Relaxed crystal structures

GdAgF4 (I41/amd), relaxed in r2SCAN:
{"group": "I4_1/amd", "origin": 2, "cell": {"a": 5.663, "c": 10.932}, "sites": [["Ag", "4a", 0, 0.75, 0.125], ["Gd", "4b", 0, 0.25, 0.375], ["F", "16f", 0.2788, 0, 0]]}

Ag3F8 (P-1), relaxed in r2SCAN:
{"group": "P-1", "cell": {"a": 5.833, "b": 5.092, "c": 5.619, "alpha": 79.3, "beta": 71.58, "gamma": 84.71}, "sites": [["Ag", "1a", 0, 0, 0], ["Ag", "2i", 0.3574, 0.2654, 0.3309], ["F", "2i", 0.126, 0.2862, 0.1397], ["F", "2i", 0.623, 0.2462, 0.026], ["F", "2i", 0.0835, 0.2559, 0.6428], ["F", "2i", 0.5845, 0.241, 0.5184]]}

Ag3F8 (P-1), relaxed in HSE06:
{"group": "P-1", "cell": {"a": 6.014, "b": 5.37, "c": 5.664, "alpha": 82.85, "beta": 70.84, "gamma": 87.61}, "sites": [["Ag", "1a", 0, 0, 0], ["Ag", "2i", 0.358, 0.2466, 0.3454], ["F", "2i", 0.1438, 0.2605, 0.1513], ["F", "2i", 0.6202, 0.2452, 0.0498], ["F", "2i", 0.0885, 0.2337, 0.6516], ["F", "2i", 0.5655, 0.2401, 0.5339]]}

AgMgF5 (P21/m), relaxed in r2SCAN:
{"group": "P2_1/m", "cell": {"a": 5.375, "b": 7.416, "c": 5.073, "beta": 89.95}, "sites": [["Mg", "2a", 0, 0, 0], ["Ag", "2d", 0.5, 0, 0.5], ["F", "2e", -0.0154, 0.25, 0.1017], ["F", "4f", 0.196, 0.938, 0.3288], ["F", "4f", 0.6797, 0.9372, 0.1882]]}

Ag2MgF8 (C2/m), relaxed in r2SCAN:
{"group": "C2/m", "cell": {"a": 8.9, "b": 6.451, "c": 5.106, "beta": 101.53}, "sites": [["Ag", "4i", 0.3498, 0, 0.741], ["Mg", "2a", 0, 0, 0], ["F", "4i", 0.1322, 0, 0.7353], ["F", "4i", 0.4347, 0, 0.2443], ["F", "8j", 0.1438, 0.1997, 0.2343]]}
